Relaxed point defects in Si3N8Ge3 (P-6)

Each is one defect in a periodic cell, named by the atoms that it adds and removes. Nearby atoms may have rearranged, and its site needn't be the most stable one. Unless it was free, the lattice is the bulk crystal's, which may come from another functional.

N in place of one Ge atom (Ge17N49Si18, charge -3), loosely relaxed in r2SCAN:
84
Lattice="3.9102 -6.7727 5.9804 -7.8205 0 5.9804 -3.9102 -6.7727 -5.9804" pbc="T T T"
Ge -4.166 -9.5 -1.475
N -2.391 -8.89 -1.48
N -6.445 -7.031 -1.468
Ge -1.438 -5.633 -1.496
N -2.844 -4.44 -1.458
Ge -6.238 -5.153 -1.06
N -5.249 -3.857 -0.255
N -1.317 -11.503 0.05
N 0.003 -9.03 0.021
N -5.032 -8.86 0.013
Si -1.607 -8.4 0.004
Si -6.527 -7.966 -0.021
N -9.459 -6.718 -0.028
N -1.522 -6.685 -0.001
Si -3.607 -3.835 0.005
N -0.996 -2.068 -0.003
N -3.72 -2.121 0.053
N -6.671 -5.565 0.948
N -6.718 -6.973 1.41
N -7.794 -4.786 1.443
N -3.934 -11.294 1.483
N 0.957 -11.227 1.548
Ge -4.169 -9.479 1.498
N -2.407 -8.847 1.485
Ge -9.385 -5.691 1.485
Ge -1.465 -5.611 1.486
N 0.02 -4.531 1.489
N -2.848 -4.4 1.483
Ge -0.21 -2.717 1.506
Ge -2.214 -11.945 1.62
N -5.067 -8.831 2.947
Si -7.559 -10.723 2.991
N -7.811 -9.007 2.989
N -0.011 -9.037 3.034
Si -9.434 -8.42 3.001
Si -1.621 -8.373 2.979
Si 1.401 -8.019 2.991
Si -6.499 -7.847 2.958
N -9.442 -6.705 3.011
N -1.457 -6.661 2.963
N -5.14 -4.75 2.997
Si -3.689 -3.995 3.003
N -3.862 -2.237 2.995
N -1.067 -2.098 2.998
Si -5.494 -1.66 2.974
Si -2.519 -1.146 3.009
Si 0.162 -10.779 3.085
N -1.359 -11.537 3.153
N -2.501 -8.686 4.411
Ge -6.051 -5.213 4.399
Ge -5.395 -12.401 4.482
N -3.985 -11.252 4.457
N -6.83 -11.208 4.505
Ge -4.18 -9.43 4.451
N -6.466 -7.057 4.511
N 1.507 -7.043 4.454
Ge -1.456 -5.698 4.522
Ge 1.708 -5.199 4.499
N -7.789 -4.555 4.517
N 0.001 -4.542 4.483
N -2.79 -4.402 4.511
Ge -8.026 -2.747 4.466
N -6.289 -2.112 4.467
Si -1.542 -8.749 5.933
Si -7.598 -10.744 6.016
N -5.019 -8.982 6.015
Si -6.429 -7.985 5.992
Si 1.492 -7.863 6
N -1.485 -6.789 5.978
N -5.163 -4.82 5.995
Si -3.648 -4.015 5.976
N -3.93 -2.31 5.961
Si -5.529 -1.663 5.963
Ge -1.454 -5.705 7.441
Ge -4.041 -9.684 7.458
N -2.415 -8.828 7.495
N -6.426 -7.084 7.494
N 1.474 -7 7.507
Ge -6.11 -5.251 7.473
N -2.857 -4.439 7.489
N -6.278 -2.113 7.481
N -5.012 -9.043 8.925
N -1.517 -6.692 8.979
N -5.196 -4.715 8.971

N in place of one Ge atom (Ge17N49Si18, charge -5), loosely relaxed in r2SCAN:
84
Lattice="3.9102 -6.7727 5.9804 -7.8205 0 5.9804 -3.9102 -6.7727 -5.9804" pbc="T T T"
Ge -4.146 -9.489 -1.517
N -2.4 -8.817 -1.513
N -6.462 -7.101 -1.503
Ge -1.445 -5.595 -1.523
N -2.876 -4.429 -1.47
Ge -6.188 -5.215 -1.065
N -5.281 -3.842 -0.252
Si -6.505 -8.057 -0.066
N -1.38 -11.463 0.043
N -0.02 -9.023 0.003
N -5.014 -8.926 -0.023
Si -1.614 -8.371 -0.008
N -9.386 -6.659 0.034
N -1.538 -6.654 -0.014
Si -3.639 -3.828 -0.003
N -1.023 -2.017 0.01
N -6.188 -5.833 0.901
N -7.219 -5.01 1.339
N -6.535 -7.169 1.394
N -3.949 -11.303 1.477
N 0.826 -11.28 1.546
Ge -4.175 -9.49 1.501
N -2.428 -8.82 1.477
Ge -1.476 -5.593 1.478
Ge -9.055 -5.4 1.497
N 0.005 -4.503 1.49
N -2.869 -4.394 1.475
Ge -0.206 -2.684 1.487
Ge -2.229 -11.949 1.626
Si 0.138 -10.781 3.048
Si -7.584 -10.733 3.003
N -7.825 -9.019 2.987
N -0.047 -9.026 3.043
N -5.061 -8.919 2.986
Si -1.649 -8.361 2.989
Si -9.415 -8.329 2.974
Si 1.347 -7.976 3.015
Si -6.47 -7.918 2.964
N -9.329 -6.625 2.964
N -1.495 -6.644 2.961
N -5.119 -4.773 3.04
Si -3.7 -3.992 3.006
N -3.901 -2.251 2.974
N -1.09 -2.106 2.973
Si -5.543 -1.655 2.952
Si -2.557 -1.176 2.985
N -1.39 -11.546 3.173
N -2.522 -8.677 4.42
Ge -6.098 -5.211 4.392
N -0.019 -4.524 4.437
Ge -5.403 -12.413 4.513
N -3.961 -11.301 4.48
N -6.858 -11.223 4.517
Ge -4.179 -9.475 4.512
N -6.482 -7.061 4.487
N 1.375 -6.997 4.492
Ge -1.467 -5.686 4.528
Ge 1.672 -5.187 4.502
N -2.799 -4.39 4.517
Ge -8.053 -2.663 4.461
N -6.299 -2.062 4.487
N -7.809 -4.491 4.556
N -3.955 -2.331 5.948
Si -7.629 -10.75 6.044
N -5.032 -8.954 6.025
N 0.154 -8.89 6.044
Si -1.595 -8.779 5.967
Si -6.433 -7.991 5.989
Si 1.439 -7.848 6.005
N -1.517 -6.77 5.984
N -5.184 -4.851 5.993
Si -3.683 -4.03 5.974
Si -5.524 -1.588 5.973
N -2.475 -8.829 7.503
N -6.519 -7.066 7.488
N 1.433 -6.997 7.511
Ge -1.48 -5.703 7.453
Ge -6.137 -5.255 7.471
N -2.888 -4.442 7.492
N -6.28 -2.077 7.482
Ge -4.12 -9.903 7.555
N -5.007 -8.798 9.002
N -1.528 -6.687 8.987
N -5.214 -4.736 8.973

N in place of one Ge atom (Ge17N49Si18, charge -7), loosely relaxed in r2SCAN:
84
Lattice="3.9102 -6.7727 5.9804 -7.8205 0 5.9804 -3.9102 -6.7727 -5.9804" pbc="T T T"
Ge -1.625 -5.615 -1.552
N -2.613 -4.037 -1.576
Ge -4.225 -9.422 -1.458
N -2.463 -8.847 -1.452
N -6.594 -7.154 -1.453
Ge -5.795 -5.447 -1.221
N -4.125 -5.76 -0.533
N -0.081 -9.031 0
Si -1.651 -8.352 0.022
N -9.311 -6.744 0.041
N -1.475 -6.648 0.005
N -1.12 -2.022 0.023
N -1.359 -11.522 0.065
N -5.111 -8.933 0.056
Si -6.593 -8.02 0.061
Si -3.74 -4.182 0.051
N -6.378 -4.406 0.345
N -5.361 -3.967 0.903
N -3.944 -11.277 1.424
N 0.98 -11.123 1.513
Ge -4.201 -9.462 1.548
N -2.457 -8.795 1.526
N -6.725 -7.197 1.523
Ge -8.331 -5.821 1.514
Ge -1.506 -5.606 1.495
N -0.036 -4.499 1.484
Ge -0.306 -2.684 1.504
Ge -2.243 -11.977 1.62
N -2.793 -4.311 1.565
Si 0.282 -10.689 2.961
N -0.071 -8.962 3.011
N -5.068 -8.889 3.033
Si -9.47 -8.403 3.019
Si -1.667 -8.364 3.043
Si -6.547 -7.995 2.999
Si 1.291 -7.907 3.022
N -9.319 -6.733 3.001
N -1.571 -6.637 3.011
Si -3.766 -4.022 3.007
N -4.027 -2.287 3.008
N -1.163 -2.072 3.011
Si -5.642 -1.589 2.998
Si -2.681 -1.217 3.031
N -1.297 -11.484 3.083
Si -7.63 -10.805 3.054
N -7.899 -9.12 3.065
N -5.042 -5.043 3.069
N -3.965 -11.308 4.31
Ge -6.15 -5.275 4.385
N -7.859 -4.571 4.447
N -0.04 -4.461 4.421
Ge -8.253 -2.766 4.429
N -6.892 -11.26 4.548
N -2.468 -8.768 4.527
N -6.568 -7.098 4.496
N 1.214 -6.995 4.546
Ge -1.484 -5.587 4.508
Ge 1.63 -5.201 4.548
N -2.842 -4.351 4.541
N -6.426 -2.107 4.489
Ge -5.368 -12.381 4.6
Ge -4.193 -9.54 4.564
N -0.046 -9.043 5.962
N -5.074 -8.868 6.014
Si -6.521 -7.982 5.988
Si 1.268 -7.968 6.01
N -1.491 -6.628 5.993
N -5.226 -4.861 5.989
Si -3.725 -4.033 5.999
N -4.023 -2.359 5.978
Si -5.605 -1.649 5.963
Si -7.604 -10.756 6.08
Si -1.651 -8.374 6.054
N -2.554 -8.499 7.497
N -6.595 -7.032 7.48
N 1.274 -7.047 7.528
Ge -1.481 -5.642 7.539
Ge -6.184 -5.235 7.471
N -2.935 -4.466 7.523
N -6.35 -2.133 7.505
Ge -4.182 -9.704 7.554
N -5.011 -8.601 9
N -5.255 -4.816 9.001
N -1.535 -6.644 9.056

N in place of one Ge atom (Ge17N49Si18, charge -2, atomic moments summing to 0.7 μB), loosely relaxed in r2SCAN:
84
Lattice="3.9102 -6.7727 5.9804 -7.8205 0 5.9804 -3.9102 -6.7727 -5.9804" pbc="T T T"
Ge -4.167 -9.502 -1.474
N -2.391 -8.906 -1.47
N -6.434 -6.985 -1.464
Ge -1.431 -5.636 -1.48
N -2.846 -4.447 -1.471
Ge -6.164 -5.1 -1.24
N -5.264 -3.937 -0.197
N -1.302 -11.512 0.027
N 0.007 -9.033 0.021
N -5.023 -8.841 0.014
Si -1.606 -8.404 0.008
Si -6.501 -7.946 -0.027
N -9.439 -6.706 -0.014
N -1.519 -6.688 0.01
Si -3.606 -3.862 0.003
N -3.739 -2.148 0.041
N -1.01 -2.073 0
N -6.816 -5.608 0.966
N -6.701 -6.949 1.444
N -3.939 -11.289 1.499
N 0.984 -11.216 1.531
Ge -4.165 -9.473 1.498
N -2.401 -8.855 1.49
Ge -9.427 -5.725 1.52
Ge -1.461 -5.613 1.494
N -7.809 -4.811 1.543
N 0.019 -4.528 1.492
N -2.841 -4.4 1.482
Ge -0.219 -2.715 1.51
Ge -2.22 -11.946 1.57
N -5.065 -8.813 2.946
Si -7.558 -10.734 2.984
N -7.818 -9.017 2.995
N 0.001 -9.031 3.024
Si -9.445 -8.439 3.013
Si -1.613 -8.374 2.978
Si 1.409 -8.008 2.989
Si -6.517 -7.868 3.002
N -9.444 -6.723 3.035
N -1.468 -6.663 2.97
N -5.151 -4.766 2.957
Si -3.693 -3.999 2.994
N -3.862 -2.235 3.006
N -1.067 -2.083 3.004
Si -5.493 -1.656 2.982
Si -2.522 -1.138 3.008
N -1.333 -11.515 3.084
Si 0.198 -10.758 3.061
Ge -4.178 -9.424 4.448
N -2.48 -8.726 4.412
Ge -6.046 -5.203 4.39
Ge -5.384 -12.401 4.482
N -6.813 -11.206 4.495
N -3.969 -11.249 4.49
N -6.466 -7.05 4.523
N 1.495 -7.048 4.455
Ge -1.466 -5.698 4.524
Ge 1.702 -5.206 4.485
N -7.786 -4.551 4.506
N -0.006 -4.545 4.496
N -2.802 -4.396 4.506
Ge -8.025 -2.743 4.476
N -6.286 -2.106 4.476
Si -1.549 -8.748 5.941
Si -7.589 -10.743 5.996
N -5.019 -8.985 6.01
Si -6.433 -7.982 6.001
Si 1.473 -7.877 5.996
N -1.497 -6.793 5.98
N -5.166 -4.789 5.983
Si -3.643 -3.995 5.975
N -3.912 -2.276 5.976
Si -5.527 -1.658 5.973
Ge -1.459 -5.706 7.44
Ge -4.052 -9.661 7.457
N -2.412 -8.845 7.501
N -6.418 -7.077 7.492
N 1.456 -7.001 7.5
Ge -6.11 -5.242 7.462
N -2.853 -4.432 7.482
N -6.282 -2.11 7.484
N -5.009 -9.045 8.928
N -1.512 -6.691 8.981
N -5.194 -4.721 8.964

N in place of one Ge atom (Ge17N49Si18, charge -4, atomic moments summing to 0.7 μB), loosely relaxed in r2SCAN:
84
Lattice="3.9102 -6.7727 5.9804 -7.8205 0 5.9804 -3.9102 -6.7727 -5.9804" pbc="T T T"
Ge -4.146 -9.508 -1.518
N -2.399 -8.849 -1.503
N -6.429 -7.064 -1.482
Ge -1.45 -5.608 -1.515
N -2.876 -4.433 -1.465
Ge -6.19 -5.181 -1.078
N -5.277 -3.874 -0.201
Si -6.496 -8.072 -0.076
N -1.365 -11.474 0.041
N -0.018 -9.024 0.004
N -5.013 -8.938 -0.026
Si -1.618 -8.38 -0.009
N -9.36 -6.662 0.035
N -1.534 -6.662 -0.011
Si -3.626 -3.833 0.007
N -1.019 -2.026 -0.002
N -3.753 -2.123 0.057
N -6.416 -5.822 0.922
N -6.553 -7.178 1.387
N -3.949 -11.302 1.519
N 0.858 -11.274 1.548
Ge -4.171 -9.491 1.495
N -2.425 -8.828 1.477
Ge -1.465 -5.598 1.479
Ge -9.154 -5.47 1.513
N 0.011 -4.506 1.465
N -2.84 -4.38 1.479
Ge -0.211 -2.69 1.482
Ge -2.227 -11.948 1.618
N -7.24 -5.026 1.613
Si -7.585 -10.741 2.995
N -7.835 -9.03 2.99
N -0.038 -9.031 3.033
N -5.067 -8.906 2.97
Si -9.434 -8.359 2.982
Si -1.639 -8.365 2.981
Si 1.354 -7.984 2.996
Si -6.491 -7.927 2.966
N -9.407 -6.652 2.981
N -1.489 -6.65 2.959
N -5.078 -4.789 3.018
Si -3.672 -3.98 3.006
N -3.88 -2.233 2.989
N -1.079 -2.102 2.975
Si -5.523 -1.645 2.96
Si -2.533 -1.154 2.991
Si 0.144 -10.777 3.061
N -1.395 -11.523 3.164
N -2.5 -8.696 4.415
Ge -6.093 -5.205 4.356
N -0.008 -4.542 4.446
Ge -5.4 -12.403 4.514
N -6.852 -11.22 4.514
Ge -4.178 -9.438 4.491
N -6.521 -7.045 4.465
N 1.412 -7.018 4.474
Ge -1.463 -5.694 4.524
Ge 1.686 -5.2 4.494
N -7.813 -4.493 4.48
N -2.781 -4.387 4.516
Ge -8.046 -2.671 4.455
N -6.298 -2.054 4.484
N -3.978 -11.266 4.601
N -3.95 -2.335 5.938
Si -7.625 -10.747 6.033
N -5.021 -8.86 5.987
Si -1.582 -8.759 5.966
Si -6.459 -7.959 5.972
Si 1.448 -7.855 5.997
N -1.503 -6.776 5.983
N -5.187 -4.85 5.968
Si -3.68 -4.038 5.965
Si -5.52 -1.602 5.976
Ge -1.479 -5.703 7.449
Ge -4.14 -9.783 7.475
N -2.461 -8.808 7.506
N -6.519 -7.061 7.483
N 1.448 -6.996 7.504
Ge -6.131 -5.251 7.456
N -2.889 -4.449 7.485
N -6.28 -2.09 7.476
N -5.013 -8.863 8.968
N -1.504 -6.676 8.993
N -5.21 -4.745 8.963

N in place of one Ge atom (Ge17N49Si18, charge -6, atomic moments summing to 0.7 μB), loosely relaxed in r2SCAN:
84
Lattice="3.9102 -6.7727 5.9804 -7.8205 0 5.9804 -3.9102 -6.7727 -5.9804" pbc="T T T"
Ge -1.548 -5.602 -1.568
Ge -4.224 -9.427 -1.46
N -2.463 -8.846 -1.458
N -6.629 -7.125 -1.46
N -2.664 -4.129 -1.545
Ge -5.958 -5.352 -1.223
N -4.348 -5.709 -0.468
N -1.348 -11.535 0.047
N -0.078 -9.038 0.004
N -5.11 -8.916 0.047
Si -1.651 -8.354 0.014
N -1.508 -6.641 -0.014
N -1.123 -2.054 0.017
Si -6.585 -7.987 0.056
N -9.313 -6.739 0.051
Si -3.779 -4.191 0.059
N -6.422 -4.221 0.479
N -5.38 -3.897 1.029
N -3.941 -11.272 1.435
N 0.975 -11.151 1.526
Ge -4.195 -9.455 1.529
N -2.454 -8.789 1.517
N -6.747 -7.168 1.529
Ge -8.387 -5.834 1.527
Ge -1.507 -5.608 1.487
N -0.026 -4.511 1.467
Ge -0.304 -2.695 1.51
Ge -2.239 -11.983 1.598
N -2.8 -4.322 1.553
Si 0.257 -10.729 2.978
N -0.067 -8.989 3.012
N -5.075 -8.904 3.018
Si -9.47 -8.417 3.02
Si -1.655 -8.37 3.031
Si -6.552 -7.991 2.992
Si 1.303 -7.952 3.009
N -9.305 -6.742 2.998
N -1.55 -6.643 3.002
Si -3.745 -4.015 3.009
N -4.016 -2.282 3.002
N -1.165 -2.078 3.011
Si -5.62 -1.576 2.999
Si -2.675 -1.201 3.032
N -1.343 -11.468 3.076
Si -7.617 -10.806 3.052
N -7.895 -9.123 3.066
N -5.038 -5.021 3.055
N -3.927 -11.318 4.369
Ge -6.113 -5.285 4.391
N -7.819 -4.556 4.41
N -0.029 -4.47 4.423
Ge -8.188 -2.75 4.445
N -6.86 -11.255 4.546
Ge -4.184 -9.524 4.531
N -2.472 -8.756 4.519
N -6.545 -7.106 4.503
N 1.258 -7.034 4.523
Ge -1.478 -5.588 4.496
Ge 1.64 -5.224 4.535
N -2.837 -4.355 4.54
N -6.407 -2.076 4.491
Ge -5.363 -12.394 4.6
N -0.066 -9.062 5.959
N -5.077 -8.92 6.002
Si -1.654 -8.352 6.041
Si -6.516 -7.999 5.987
Si 1.267 -7.992 6.003
N -1.473 -6.621 5.987
N -5.213 -4.856 5.992
Si -3.712 -4.022 6.001
N -4.009 -2.347 5.984
Si -5.589 -1.65 5.975
Si -7.597 -10.769 6.085
Ge -4.138 -9.684 7.493
N -2.566 -8.481 7.505
N -6.56 -7.058 7.477
N 1.273 -7.056 7.511
Ge -1.474 -5.632 7.531
Ge -6.171 -5.25 7.472
N -2.925 -4.463 7.52
N -6.35 -2.128 7.504
N -5.024 -8.73 8.973
N -1.517 -6.634 9.049
N -5.238 -4.827 8.997

N in place of one Ge atom (Ge17N49Si18, charge -8, atomic moments summing to 0.7 μB), loosely relaxed in r2SCAN:
84
Lattice="3.9102 -6.7727 5.9804 -7.8205 0 5.9804 -3.9102 -6.7727 -5.9804" pbc="T T T"
Ge -1.607 -5.61 -1.536
N -2.763 -4.176 -1.523
Ge -4.222 -9.439 -1.421
N -2.449 -8.882 -1.421
N -6.63 -7.166 -1.429
Ge -5.951 -5.413 -1.174
N -4.416 -5.772 -0.287
N -0.05 -9.027 0.017
Si -1.632 -8.356 0.038
N -1.504 -6.642 0.01
N -6.72 -4.06 0.02
Si -3.885 -4.137 0.022
N -3.754 -2.175 0.041
N -1.001 -1.98 0.045
N -1.369 -11.489 0.079
N -5.115 -8.948 0.08
Si -6.573 -8.007 0.095
N -9.311 -6.754 0.065
N -5.498 -3.491 0.178
N -3.943 -11.267 1.289
N -0.043 -4.503 1.449
N -2.446 -8.783 1.524
Ge -1.551 -5.571 1.488
Ge -0.265 -2.686 1.542
Ge -2.255 -11.922 1.65
N 0.935 -11.172 1.554
Ge -4.197 -9.465 1.585
N -6.749 -7.198 1.569
Ge -8.414 -5.838 1.577
N -2.88 -4.332 1.556
Si 0.23 -10.699 2.996
N -0.058 -8.958 3.021
Si -1.654 -8.32 3.029
Si -6.489 -8.027 3.026
Si 1.339 -7.948 3.042
N -1.478 -6.605 2.983
N -5.266 -4.736 2.984
Si -3.799 -4.004 3.002
N -3.988 -2.269 3.012
N -1.144 -2.078 3.039
Si -5.618 -1.623 3.01
Si -2.653 -1.194 3.044
N -1.359 -11.43 3.141
Si -7.612 -10.82 3.063
N -7.865 -9.133 3.107
N -5.035 -8.933 3.084
Si -9.443 -8.442 3.064
N -9.343 -6.772 3.052
N -4.062 -11.416 3.976
Ge -6.156 -5.264 4.382
N -0.06 -4.473 4.379
N -2.495 -8.586 4.464
N -6.48 -7.111 4.527
N 1.354 -6.978 4.532
Ge -1.487 -5.637 4.537
N -7.876 -4.569 4.469
N -2.904 -4.441 4.527
Ge -8.147 -2.745 4.472
N -6.375 -2.108 4.526
Ge -5.401 -12.43 4.576
N -6.918 -11.308 4.57
Ge -3.994 -9.702 4.642
Ge 1.629 -5.164 4.551
N -5.057 -9.053 6.03
Si -1.549 -8.538 6.047
Si -6.431 -8.046 6.003
Si 1.407 -7.893 6.037
N -1.452 -6.683 6.019
N -5.243 -4.855 5.991
Si -3.724 -4.057 6.012
N -3.993 -2.374 6.008
Si -5.566 -1.664 6.002
Si -7.603 -10.766 6.102
Ge -4.045 -9.775 7.53
N -2.557 -8.527 7.542
N -6.492 -7.077 7.488
Ge -1.45 -5.666 7.543
Ge -6.191 -5.258 7.477
N -2.934 -4.502 7.53
N -6.308 -2.149 7.542
N 1.373 -6.994 7.567
N -5.026 -8.778 9.014
N -1.575 -6.692 9.049
N -5.265 -4.777 8.993

Si in place of one N atom (Ge18N47Si19, charge +1), loosely relaxed in r2SCAN:
84
Lattice="3.9102 -6.7727 5.9804 -7.8205 0 5.9804 -3.9102 -6.7727 -5.9804" pbc="T T T"
Ge -4.144 -9.483 -1.497
N -2.386 -8.918 -1.473
N -6.493 -7.067 -1.469
Ge -1.453 -5.643 -1.55
N -2.774 -4.33 -1.534
Ge -6.04 -5.279 -1.429
N -1.329 -11.507 0.006
N -0.016 -9.005 0.005
N -5.013 -8.942 0.005
Si -1.632 -8.387 -0.002
Si -6.463 -8.024 0.012
N -9.658 -6.805 -0.035
N -1.554 -6.661 -0.031
N -4.92 -4.965 -0.035
Si -3.54 -3.949 -0.01
N -3.882 -2.26 0.005
N -1.082 -2.101 -0.03
Si -7.819 -4.516 0.911
N 0 -4.516 1.365
Ge -2.218 -11.995 1.523
N 0.897 -11.202 1.509
Ge -4.147 -9.473 1.52
N -2.409 -8.833 1.501
N -6.389 -7.17 1.513
Ge -9.565 -5.792 1.486
Ge -1.439 -5.641 1.48
Ge -5.842 -5.39 1.488
N -2.776 -4.355 1.505
Ge -0.255 -2.708 1.481
N -3.91 -11.29 1.683
N -1.321 -11.494 3.04
Si -7.573 -10.76 2.994
Si 0.227 -10.701 3.015
N -7.839 -9.06 3.003
N -0.016 -9.002 3.002
N -5.028 -8.949 3.04
Si -9.458 -8.471 3.001
Si -1.62 -8.381 2.991
Si -6.488 -8.003 3.017
Si 1.303 -7.893 3.002
N -9.536 -6.757 3.009
N -1.562 -6.664 2.99
N -5.02 -4.885 3.012
Si -3.577 -3.957 3.003
N -3.877 -2.26 3.002
N -1.078 -2.086 2.99
Si -5.47 -1.622 3.017
Si -2.539 -1.18 2.993
N -7.82 -4.517 4.157
N -6.596 -7.012 4.446
Ge -6.117 -5.211 4.434
N -0.001 -4.515 4.441
Ge -8.071 -2.696 4.431
N -6.272 -2.21 4.447
N -6.782 -11.165 4.512
N -2.366 -8.863 4.509
N 1.288 -7.022 4.51
Ge -1.446 -5.622 4.484
Ge 1.679 -5.217 4.484
N -2.813 -4.38 4.509
Ge -5.46 -12.451 4.551
Ge -4.14 -9.366 4.553
N -3.91 -11.289 5.027
N -4.973 -8.552 5.945
Si -7.629 -10.711 5.991
Si -1.552 -8.36 5.992
Si -6.543 -7.867 5.969
Si 1.372 -7.943 5.978
N -1.48 -6.646 5.984
N -5.184 -4.792 5.953
Si -3.651 -3.994 5.98
N -3.925 -2.285 5.986
Si -5.557 -1.734 5.969
Ge -4.144 -9.138 7.467
N -2.328 -8.726 7.491
N -6.573 -7.002 7.484
N 1.372 -7.047 7.482
Ge -1.456 -5.631 7.501
Ge -6.127 -5.201 7.463
N -2.876 -4.441 7.484
N -6.293 -2.191 7.483
N -4.992 -8.679 8.991
N -1.473 -6.657 9.019
N -5.178 -4.797 8.972

Si in place of one N atom (Ge18N47Si19, charge +3, atomic moments summing to 1.4 μB), loosely relaxed in r2SCAN:
84
Lattice="3.9102 -6.7727 5.9804 -7.8205 0 5.9804 -3.9102 -6.7727 -5.9804" pbc="T T T"
Ge -4.148 -9.481 -1.494
N -2.394 -8.9 -1.475
N -6.496 -7.063 -1.478
Ge -1.445 -5.636 -1.523
Ge -6.042 -5.287 -1.466
N -2.799 -4.357 -1.518
N -1.311 -11.519 0.007
N -0.025 -9.01 0.006
N -5.014 -8.925 0.008
Si -1.64 -8.384 0
Si -6.468 -8.028 -0.011
N -9.569 -6.786 -0.036
N -1.531 -6.661 -0.02
N -4.981 -4.896 -0.037
Si -3.539 -3.93 0.001
N -3.88 -2.253 0.008
N -1.094 -2.119 -0.019
Si -7.822 -4.516 0.831
N 0.001 -4.515 1.382
Ge -2.224 -11.995 1.51
N 0.927 -11.189 1.504
Ge -4.144 -9.477 1.509
N -2.412 -8.832 1.499
N -6.416 -7.147 1.507
Ge -9.657 -5.841 1.503
Ge -1.436 -5.639 1.488
Ge -5.751 -5.442 1.504
N -2.8 -4.379 1.507
Ge -0.255 -2.709 1.491
N -3.91 -11.29 1.705
N -1.305 -11.503 3.019
Si -7.574 -10.763 2.983
Si 0.225 -10.693 3.031
N -7.836 -9.061 2.999
N -0.019 -9.005 2.999
N -5.029 -8.929 3.019
Si -9.453 -8.482 3.006
Si -1.623 -8.379 2.981
Si -6.496 -8.007 3.031
Si 1.289 -7.893 3.007
N -9.477 -6.751 3.02
N -1.543 -6.666 2.993
N -5.054 -4.836 3.024
Si -3.568 -3.946 3.008
N -3.877 -2.257 3
N -1.089 -2.101 2.994
Si -5.461 -1.625 3.032
Si -2.535 -1.179 2.983
N -7.818 -4.516 4.164
Ge -5.468 -12.445 4.514
N -6.779 -11.164 4.502
Ge -4.132 -9.365 4.515
N -2.368 -8.87 4.499
N -6.564 -7.02 4.463
N 1.307 -7.024 4.506
Ge -1.445 -5.627 4.486
Ge -6.125 -5.209 4.461
Ge 1.682 -5.215 4.486
N 0 -4.516 4.484
N -2.823 -4.396 4.506
Ge -8.067 -2.703 4.459
N -6.283 -2.174 4.464
N -3.911 -11.29 4.986
N -5.002 -8.638 5.943
Si -7.631 -10.705 5.967
Si -1.545 -8.363 5.967
Si -6.563 -7.876 5.981
Si 1.378 -7.938 5.981
N -1.493 -6.657 5.987
N -5.194 -4.772 5.964
Si -3.648 -4.001 5.982
N -3.918 -2.29 5.99
Si -5.541 -1.745 5.982
Ge -4.142 -9.028 7.483
N -2.335 -8.759 7.486
N -6.54 -7.012 7.487
N 1.372 -7.044 7.479
Ge -1.452 -5.627 7.489
Ge -6.129 -5.201 7.472
N -2.874 -4.446 7.481
N -6.301 -2.158 7.486
N -5.017 -8.735 9.002
N -1.485 -6.667 9
N -5.186 -4.78 8.975

Si in place of one N atom (Ge18N47Si19, charge +5), loosely relaxed in r2SCAN:
84
Lattice="3.9102 -6.7727 5.9804 -7.8205 0 5.9804 -3.9102 -6.7727 -5.9804" pbc="T T T"
Ge -6.116 -5.299 -1.557
Ge -4.146 -9.498 -1.537
N -2.424 -8.82 -1.545
N -6.464 -7.083 -1.528
Ge -1.487 -5.64 -1.51
N -2.971 -4.489 -1.474
N -1.271 -11.545 0.005
N -0.042 -9.05 -0.01
N -4.999 -8.919 -0.035
Si -1.649 -8.416 -0.042
Si -6.453 -8.028 -0.049
N -9.269 -6.661 0.029
N -1.463 -6.694 -0.024
Si -3.714 -3.918 -0.049
N -1.183 -2.211 -0.023
N -5.42 -4.665 0.115
Si -7.089 -4.142 0.785
N -0.038 -4.533 1.449
Ge -2.223 -12.02 1.475
Ge -4.156 -9.515 1.466
N -2.434 -8.833 1.459
N -6.32 -7.079 1.462
Ge -1.445 -5.684 1.475
Ge -9.175 -5.566 1.506
N -3.137 -4.724 1.47
Ge -0.241 -2.698 1.464
Ge -4.964 -5.836 1.569
N -3.916 -11.321 1.711
Si -1.628 -8.411 2.938
N -3.939 -2.274 2.941
Si -2.551 -1.212 2.949
N -1.297 -11.528 2.974
Si 0.25 -10.761 2.966
Si -7.586 -10.748 2.977
N -0.027 -9.052 2.982
N -7.842 -9.035 2.951
N -5.02 -8.901 2.966
Si -9.444 -8.378 2.958
Si -6.493 -8 2.986
N -1.493 -6.691 2.981
N -9.286 -6.649 2.958
N -5.236 -4.727 2.966
N -1.18 -2.24 2.954
Si -5.529 -1.654 3.028
Si 1.26 -7.943 3.067
Si -3.678 -3.951 3.073
N -7.884 -4.499 4.293
N -2.394 -8.853 4.447
N -6.516 -7.036 4.429
Ge -6.213 -5.215 4.446
Ge -5.422 -12.422 4.519
N -6.757 -11.164 4.475
Ge -4.15 -9.393 4.45
N 1.266 -7.034 4.524
Ge -1.451 -5.636 4.482
Ge 1.691 -5.221 4.494
N -2.879 -4.447 4.493
Ge -8.062 -2.698 4.469
N -6.314 -2.085 4.497
N -0.001 -4.533 4.567
N -3.841 -11.216 4.924
N -5.073 -8.842 5.924
Si -1.618 -8.356 5.901
Si -6.58 -7.948 5.888
N -5.24 -4.755 5.935
Si -7.559 -10.754 5.987
N -0.046 -9.025 6.015
Si 1.345 -7.956 5.987
N -1.622 -6.67 5.998
Si -3.687 -3.993 5.982
N -3.916 -2.269 5.97
Si -5.516 -1.619 5.994
N -2.568 -9.005 7.362
N -6.726 -11.187 7.477
Ge -4.366 -8.275 7.462
N -6.261 -7.093 7.46
N 1.344 -7.066 7.468
Ge -1.478 -5.619 7.487
Ge -6.137 -5.176 7.461
N -2.898 -4.44 7.467
N -6.325 -2.077 7.458
N -5.054 -8.805 9.007
N -1.589 -6.7 8.968
N -5.199 -4.782 8.969
